Relaxed structures: Fm-3m BaF2(111) on Fm-3m Xe(111)

7 cells of BaF2(111) on 7 of Xe(111), with [1-32] along [2-31]; the film is strained by −0.6% and −0.6% in the plane and +0.6% along its normal. The learned potential PET-MAD placed the film on the substrate, for up to three pairs of terminations. DFT then relaxed up to 6 Å on each side of the interface, with the rest of the substrate held and the rest of the film rigid, and the same atoms of each slab alone.

The interface (42 Ba, 84 F and 42 Xe atoms), relaxed in r2SCAN+rVV10:
168
Lattice="-2.1641 11.2449 0 -8.6563 -7.4966 0 0 0 56" pbc="T T F"
Xe -8.665 -2.508 7.431
Xe -4.337 -2.508 7.431
Xe -6.501 1.241 7.431
Xe -2.173 1.241 7.431
Xe -8.665 4.989 7.431
Xe -4.337 4.989 7.431
Xe -2.173 8.737 7.431
Xe -8.668 -4.999 11.044
Xe -6.504 -1.25 11.044
Xe -2.176 -1.25 11.044
Xe -8.668 2.498 11.044
Xe -4.34 2.498 11.044
Xe -6.504 6.246 11.044
Xe -2.176 6.246 11.044
Xe -6.492 -3.748 14.655
Xe -8.656 0 14.655
Xe -4.328 0 14.655
Xe 0 0 14.655
Xe -6.492 3.748 14.655
Xe -2.164 3.748 14.655
Xe -4.328 7.497 14.655
Xe -8.656 -2.499 18.188
Xe -4.328 -2.499 18.188
Xe -6.492 1.249 18.188
Xe -2.164 1.249 18.188
Xe -8.656 4.998 18.188
Xe -4.328 4.998 18.188
Xe -2.164 8.746 18.188
Xe -8.615 -4.996 21.815
Xe -6.44 6.262 21.837
Xe -2.154 6.277 21.842
Xe -6.494 -1.246 21.877
Xe -2.15 -1.214 21.858
Xe -8.644 2.488 21.859
Xe -4.334 2.501 21.85
Xe -2.123 3.745 25.419
Xe -6.461 -3.766 25.594
Xe -8.603 -0.021 25.633
Xe -4.312 0.024 25.589
Xe -10.794 3.752 25.598
Xe -6.478 3.764 25.645
Xe -4.246 7.497 25.595
F -7.651 -6.546 28.907
F -7.039 -2.262 28.899
F -3.011 -0.66 28.907
F -6.418 2.012 28.902
F -2.402 3.621 28.923
F -5.801 6.3 28.895
F -1.783 7.908 28.896
Ba -6.107 -4.585 29.728
Ba -9.509 -1.907 29.731
Ba -5.49 -0.303 29.731
Ba -1.469 1.302 29.738
Ba -8.892 2.374 29.731
Ba -4.876 3.981 29.732
Ba -4.254 8.264 29.731
F -8.58 -4.227 30.659
F -4.563 -2.623 30.658
F -7.965 0.055 30.657
F -3.946 1.66 30.661
F -7.346 4.338 30.658
F -3.328 5.945 30.66
F -2.707 10.226 30.662
F -6.108 -4.586 32.378
F -9.509 -1.908 32.378
F -5.491 -0.303 32.379
F -1.471 1.304 32.381
F -8.891 2.375 32.378
F -4.874 3.982 32.379
F -4.254 8.265 32.38
Ba -8.581 -4.228 33.306
Ba -4.563 -2.623 33.306
Ba -7.964 0.055 33.306
Ba -3.945 1.661 33.307
Ba -7.346 4.339 33.306
Ba -3.327 5.945 33.307
Ba -2.708 10.228 33.308
F -7.654 -6.549 34.213
F -7.036 -2.266 34.213
F -3.017 -0.659 34.213
F -6.418 2.018 34.213
F -2.399 3.625 34.213
F -5.8 6.302 34.213
F -1.781 7.908 34.213
F -8.583 -4.228 35.984
F -4.564 -2.621 35.984
F -7.964 0.056 35.984
F -3.945 1.662 35.984
F -7.346 4.34 35.984
F -3.327 5.946 35.984
F -2.709 10.23 35.984
Ba -7.655 -6.548 36.886
Ba -7.037 -2.265 36.886
Ba -3.018 -0.658 36.886
Ba -6.418 2.019 36.886
Ba -2.4 3.626 36.886
Ba -5.8 6.303 36.886
Ba -1.781 7.909 36.886
F -6.109 -4.586 37.788
F -9.509 -1.909 37.788
F -5.49 -0.302 37.788
F -1.471 1.304 37.788
F -8.891 2.375 37.788
F -4.872 3.982 37.788
F -4.254 8.265 37.788
F -7.655 -6.548 39.559
F -7.037 -2.264 39.559
F -3.018 -0.658 39.559
F -6.419 2.019 39.559
F -2.4 3.626 39.559
F -5.8 6.303 39.559
F -1.781 7.91 39.559
Ba -6.109 -4.585 40.461
Ba -9.51 -1.908 40.461
Ba -5.491 -0.301 40.461
Ba -1.472 1.305 40.461
Ba -8.892 2.376 40.461
Ba -4.873 3.983 40.461
Ba -4.254 8.266 40.461
F -8.582 -4.229 41.362
F -4.563 -2.623 41.362
F -7.964 0.055 41.362
F -3.945 1.661 41.362
F -7.345 4.338 41.362
F -3.326 5.945 41.362
F -2.708 10.229 41.362
F -6.109 -4.585 43.133
F -9.51 -1.907 43.133
F -5.491 -0.301 43.133
F -1.472 1.305 43.133
F -8.892 2.376 43.133
F -4.873 3.983 43.133
F -4.255 8.267 43.133
Ba -8.584 -4.232 44.046
Ba -4.565 -2.625 44.046
Ba -7.966 0.052 44.046
Ba -3.947 1.658 44.046
Ba -7.347 4.336 44.046
Ba -3.329 5.942 44.046
Ba -2.71 10.226 44.046
F -7.655 -6.548 44.967
F -7.037 -2.265 44.967
F -3.018 -0.658 44.967
F -6.419 2.019 44.967
F -2.4 3.626 44.967
F -5.8 6.303 44.967
F -1.781 7.909 44.967
F -8.579 -4.231 46.698
F -4.56 -2.625 46.698
F -7.961 0.053 46.698
F -3.942 1.659 46.698
F -7.342 4.336 46.698
F -3.323 5.943 46.698
F -2.705 10.227 46.698
Ba -7.651 -6.554 47.618
Ba -7.033 -2.271 47.618
Ba -3.014 -0.664 47.618
Ba -6.415 2.013 47.618
Ba -2.396 3.619 47.618
Ba -5.796 6.297 47.618
Ba -1.778 7.903 47.618
F -6.106 -4.588 48.461
F -9.506 -1.91 48.461
F -5.487 -0.304 48.461
F -1.468 1.303 48.461
F -8.888 2.374 48.461
F -4.869 3.98 48.461
F -4.251 8.264 48.461

The strained slab of Fm-3m BaF2(111) alone (42 Ba and 84 F atoms), relaxed in r2SCAN+rVV10:
126
Lattice="-2.1641 11.2449 0 -8.6563 -7.4966 0 0 0 33.6" pbc="T T F"
F -7.654 -6.551 7.014
F -7.036 -2.265 7.017
F -3.017 -0.661 7.014
F -6.416 2.016 7.016
F -2.398 3.624 7.013
F -5.798 6.3 7.014
F -1.78 7.906 7.014
Ba -6.11 -4.589 7.858
Ba -9.513 -1.91 7.856
Ba -5.493 -0.305 7.856
Ba -1.474 1.302 7.855
Ba -8.893 2.372 7.857
Ba -4.873 3.98 7.854
Ba -4.256 8.264 7.855
F -8.583 -4.231 8.776
F -4.562 -2.625 8.776
F -7.965 0.056 8.775
F -3.944 1.66 8.775
F -7.345 4.336 8.776
F -3.327 5.943 8.775
F -2.709 10.228 8.774
F -6.108 -4.583 10.506
F -9.508 -1.906 10.505
F -5.489 -0.299 10.504
F -1.471 1.306 10.505
F -8.89 2.378 10.506
F -4.872 3.985 10.505
F -4.253 8.268 10.505
Ba -8.583 -4.228 11.427
Ba -4.564 -2.621 11.428
Ba -7.963 0.056 11.427
Ba -3.945 1.663 11.426
Ba -7.346 4.34 11.428
Ba -3.327 5.946 11.427
Ba -2.709 10.23 11.427
F -7.654 -6.547 12.339
F -7.035 -2.263 12.339
F -3.016 -0.657 12.339
F -6.417 2.021 12.339
F -2.398 3.627 12.339
F -5.799 6.304 12.339
F -1.78 7.911 12.339
F -8.582 -4.225 14.11
F -4.563 -2.619 14.11
F -7.964 0.058 14.11
F -3.945 1.665 14.11
F -7.345 4.342 14.11
F -3.326 5.949 14.11
F -2.708 10.232 14.11
Ba -7.654 -6.546 15.012
Ba -7.036 -2.262 15.012
Ba -3.017 -0.656 15.012
Ba -6.418 2.022 15.012
Ba -2.399 3.628 15.012
Ba -5.799 6.305 15.012
Ba -1.78 7.912 15.012
F -6.108 -4.584 15.914
F -9.508 -1.906 15.914
F -5.489 -0.3 15.914
F -1.471 1.307 15.914
F -8.89 2.378 15.914
F -4.871 3.984 15.914
F -4.253 8.268 15.914
F -7.654 -6.546 17.685
F -7.036 -2.262 17.685
F -3.017 -0.655 17.685
F -6.418 2.022 17.685
F -2.399 3.628 17.685
F -5.799 6.306 17.685
F -1.78 7.912 17.685
Ba -6.108 -4.583 18.587
Ba -9.509 -1.905 18.587
Ba -5.49 -0.299 18.587
Ba -1.471 1.308 18.587
Ba -8.891 2.379 18.587
Ba -4.872 3.985 18.587
Ba -4.253 8.269 18.587
F -8.581 -4.227 19.488
F -4.562 -2.62 19.488
F -7.963 0.057 19.488
F -3.944 1.664 19.488
F -7.345 4.341 19.488
F -3.325 5.947 19.488
F -2.707 10.231 19.488
F -6.109 -4.582 21.259
F -9.509 -1.905 21.259
F -5.49 -0.298 21.259
F -1.471 1.308 21.259
F -8.891 2.379 21.259
F -4.872 3.985 21.259
F -4.254 8.269 21.259
Ba -8.583 -4.229 22.172
Ba -4.564 -2.623 22.172
Ba -7.965 0.054 22.172
Ba -3.946 1.661 22.172
Ba -7.347 4.338 22.172
Ba -3.328 5.945 22.172
Ba -2.709 10.228 22.172
F -7.654 -6.546 23.093
F -7.036 -2.262 23.093
F -3.017 -0.656 23.093
F -6.418 2.022 23.093
F -2.399 3.628 23.093
F -5.799 6.305 23.093
F -1.78 7.912 23.093
F -8.578 -4.229 24.824
F -4.559 -2.622 24.824
F -7.96 0.055 24.824
F -3.941 1.661 24.824
F -7.342 4.339 24.824
F -3.322 5.945 24.824
F -2.704 10.229 24.824
Ba -7.651 -6.552 25.744
Ba -7.032 -2.268 25.744
Ba -3.013 -0.662 25.744
Ba -6.414 2.016 25.744
Ba -2.395 3.622 25.744
Ba -5.796 6.299 25.744
Ba -1.777 7.906 25.744
F -6.105 -4.585 26.587
F -9.505 -1.908 26.587
F -5.486 -0.301 26.587
F -1.467 1.305 26.587
F -8.887 2.376 26.587
F -4.868 3.983 26.587
F -4.25 8.266 26.587
